Relaxed point defects in Al3SbTe2Se (Pc)

Each is one defect in a periodic cell, named by the atoms that it adds and removes. Nearby atoms may have rearranged, and its site needn't be the most stable one. Unless it was free, the lattice is the bulk crystal's, which may come from another functional.

Mg in place of one Al atom (Al23MgSb8Se8Te16, charge +1), relaxed in r2SCAN+rVV10:
56
Lattice="-4.864 8.4334 -6.9444 -4.864 -8.4334 -6.9444 -14.4091 0 -0.1368" pbc="T T T"
Sb -20.425 -3.042 -11.407
Se -16.897 -1.068 -11.401
Te -20.378 0.915 -11.384
Te -17.039 3.071 -11.361
Sb -13.247 -3.118 -11.299
Se -9.713 -1.15 -11.313
Te -9.83 2.704 -11.32
Te -13.256 1.01 -11.144
Al -17.868 -3.054 -10.641
Al -10.706 -3.082 -10.456
Al -14.767 -1.079 -10.456
Al -14.53 3.217 -10.481
Al -7.565 -1.071 -10.406
Al -7.375 2.977 -10.442
Te -18.165 -3.039 -7.994
Se -18.109 1.047 -7.967
Sb -14.4 -5.319 -7.867
Se -10.924 1.08 -7.883
Sb -14.457 3.153 -7.851
Te -18.202 5.441 -7.885
Sb -7.183 -5.304 -7.822
Te -10.91 -3.016 -7.808
Te -14.39 -0.922 -7.826
Te -7.183 -0.898 -7.782
Sb -7.242 3.157 -7.802
Te -10.915 5.425 -7.846
Al -19.039 -5.436 -7.17
Al -15.691 -3.096 -7.172
Al -19.081 3.01 -7.181
Al -15.934 -7.361 -7.074
Al -11.824 -5.401 -7.099
Al -11.886 3.051 -7.065
Al -15.677 5.359 -7.097
Al -8.396 -3.104 -7.011
Al -15.972 1.106 -7.016
Al -8.766 1.113 -7.002
Al -8.407 5.411 -7.002
Al -8.593 -7.342 -6.797
Sb -15.904 -3.16 -4.519
Sb -8.285 -3.083 -4.369
Se -3.965 -1.886 -4.366
Se -12.085 -1.049 -4.435
Te -15.61 0.916 -4.408
Te -8.355 0.942 -4.374
Te -12.118 2.98 -4.411
Te -4.815 2.975 -4.34
Al -16.679 3.16 -3.682
Al -13.156 -2.94 -3.587
Al -9.903 -1.085 -3.568
Al -9.626 3.121 -3.582
Al -5.705 -3.349 -3.513
Mg -3.72 0.265 -2.955
Se -13.202 1.045 -1.059
Te -9.507 -0.931 -0.945
Se -5.856 1.031 -0.908
Te -2.266 -0.859 -0.767

Mg in place of one Al atom (Al23MgSb8Se8Te16, atomic moments summing to 0.6 μB), relaxed in r2SCAN+rVV10:
56
Lattice="-4.864 8.4334 -6.9444 -4.864 -8.4334 -6.9444 -14.4091 0 -0.1368" pbc="T T T"
Sb -20.431 -3.138 -11.403
Te -20.407 0.931 -11.374
Sb -13.24 -3.123 -11.322
Se -16.95 -1.111 -11.348
Se -9.701 -1.097 -11.315
Te -13.233 0.933 -11.323
Te -16.987 2.997 -11.342
Te -9.787 3.02 -11.238
Al -17.877 -3.114 -10.551
Al -21.689 3.095 -10.593
Al -10.69 -3.054 -10.491
Al -14.776 -1.098 -10.509
Al -14.502 3.108 -10.504
Al -7.538 -1.11 -10.435
Se -10.768 0.903 -8.013
Se -18.122 -7.374 -7.863
Se -10.903 -7.326 -7.884
Sb -14.393 -5.311 -7.882
Te -18.133 -3.008 -7.878
Te -14.407 -0.916 -7.877
Se -18.177 1.067 -7.936
Sb -14.439 3.115 -7.884
Te -18.172 5.445 -7.897
Sb -7.209 -5.313 -7.82
Te -10.929 -2.976 -7.826
Te -7.086 -0.984 -7.81
Sb -7.23 3.136 -7.812
Te -10.923 5.538 -7.85
Al -15.931 -7.345 -7.065
Al -19.072 -5.377 -7.099
Al -15.632 -3.116 -7.088
Al -15.993 1.117 -7.121
Mg -11.769 2.983 -7.063
Al -19.091 3.061 -7.123
Al -15.665 5.294 -7.113
Al -8.741 -7.35 -7.009
Al -11.855 -5.358 -7.047
Al -8.428 -3.113 -7.01
Al -8.69 1.002 -7.046
Al -8.468 5.351 -7.036
Te -15.561 0.935 -4.481
Sb -15.597 -3.124 -4.435
Sb -8.381 -3.126 -4.363
Se -12.088 -1.083 -4.425
Se -4.852 -1.068 -4.428
Te -8.359 0.927 -4.392
Te -12.118 2.941 -4.276
Te -4.911 2.993 -4.315
Al -16.812 3.102 -3.664
Al -13.046 -3.06 -3.614
Al -9.915 -1.09 -3.572
Al -9.626 3.106 -3.587
Al -5.822 -3.002 -3.525
Al -2.709 -1.069 -3.514
Te -9.538 -0.94 -0.938
Te -2.303 -0.916 -0.88

Mg in place of one Al atom (Al47MgSb16Se16Te32, charge -1), relaxed in r2SCAN+rVV10:
112
Lattice="14.4091 -8.4334 0.1368 -14.4091 -8.4334 -0.1368 4.6811 -8.4334 -13.7519" pbc="T T T"
Sb 1.17 -19.988 -11.162
Se -2.541 -17.953 -11.234
Se 4.707 -17.926 -11.239
Te -6.031 -15.929 -11.241
Te 1.181 -15.933 -11.179
Te -2.575 -13.866 -11.194
Sb 1.157 -11.558 -11.173
Se 4.688 -9.542 -11.19
Te 4.62 -22.263 -11.113
Sb 8.356 -19.993 -11.099
Se 11.876 -17.956 -11.105
Te 8.409 -15.923 -11.114
Te 4.626 -13.87 -11.12
Te 11.834 -13.865 -11.07
Sb 8.362 -11.56 -11.111
Te 15.59 -15.924 -11.031
Al -0.375 -17.963 -10.37
Al -7.29 -13.76 -10.427
Al -0.072 -13.76 -10.378
Al -3.501 -11.485 -10.419
Al -0.369 -9.514 -10.368
Al 3.733 -19.855 -10.328
Al 6.841 -17.933 -10.307
Al 7.133 -13.761 -10.317
Al 3.711 -11.487 -10.346
Al 10.91 -11.492 -10.28
Al 6.836 -9.529 -10.287
Al 14.318 -13.748 -10.207
Se -3.711 -15.777 -7.796
Sb -7.232 -13.755 -7.784
Te -3.742 -11.435 -7.755
Se 3.6 -7.551 -7.844
Te 3.492 -19.775 -7.713
Te -0.005 -17.809 -7.739
Te 7.252 -17.784 -7.677
Se 3.486 -15.794 -7.722
Se 10.637 -15.803 -7.661
Sb -0.01 -13.742 -7.729
Sb 7.169 -13.744 -7.67
Te 3.45 -11.417 -7.682
Te 7.298 -9.41 -7.668
Te -0.005 -9.35 -7.739
Sb 14.386 -13.748 -7.588
Te 10.642 -11.422 -7.62
Al -4.684 -13.81 -6.985
Al -8.459 -11.52 -7.041
Al -1.587 -7.307 -6.982
Al -1.546 -15.784 -6.937
Al 5.657 -15.794 -6.873
Al 2.554 -13.808 -6.92
Al 9.724 -13.808 -6.86
Al -1.24 -11.531 -6.947
Al 5.96 -11.53 -6.884
Al 5.663 -7.423 -6.905
Mg 2.66 -5.461 -6.93
Al 13.148 -11.574 -6.825
Sb -8.393 -11.568 -4.381
Se -4.885 -9.526 -4.361
Se 2.316 -17.959 -4.261
Te -1.161 -15.938 -4.304
Te -4.911 -13.872 -4.317
Te 2.289 -13.873 -4.253
Sb -1.184 -11.558 -4.296
Se 2.322 -9.524 -4.298
Te -1.176 -7.505 -4.337
Te 6.043 -15.94 -4.237
Te 9.497 -13.868 -4.19
Sb 6.015 -11.557 -4.232
Sb 13.241 -11.56 -4.168
Se 9.534 -9.517 -4.217
Te 6.049 -7.504 -4.243
Te 2.277 -5.467 -4.151
Al -9.919 -9.536 -3.566
Al -2.413 -13.763 -3.502
Al -5.85 -11.495 -3.548
Al 1.371 -11.491 -3.475
Al -2.717 -9.516 -3.505
Al -2.404 -5.325 -3.52
Al 1.394 -3.096 -3.463
Al 4.791 -13.764 -3.441
Al 8.571 -11.492 -3.418
Al 4.491 -9.508 -3.44
Al 11.703 -9.539 -3.36
Al 4.766 -5.335 -3.443
Sb -2.351 -13.741 -0.853
Te -6.077 -11.435 -0.885
Te -9.535 -9.368 -0.931
Te -2.331 -9.363 -0.872
Se -6.049 -7.347 -0.921
Sb -2.348 -5.312 -0.868
Se 1.151 -15.773 -0.842
Sb 4.846 -13.743 -0.79
Te 1.12 -11.43 -0.815
Te 8.329 -11.434 -0.752
Te 4.874 -9.367 -0.804
Se 1.142 -7.368 -0.8
Se 8.367 -7.344 -0.785
Sb 4.866 -5.309 -0.797
Te 1.113 -2.985 -0.795
Te 12.08 -9.364 -0.725
Al -3.581 -11.536 -0.054
Al -11.092 -7.35 -0.118
Al -3.882 -7.341 -0.058
Al -7.008 -5.376 -0.107
Al -3.577 -3.11 -0.069
Al 0.199 -13.802 -0.014
Al 3.62 -11.535 0.005
Al 3.326 -7.337 0.009
Al 0.204 -5.371 -0.032
Al 7.402 -5.376 0.034
Al 3.619 -3.116 -0.004
Al 10.524 -7.342 0.095
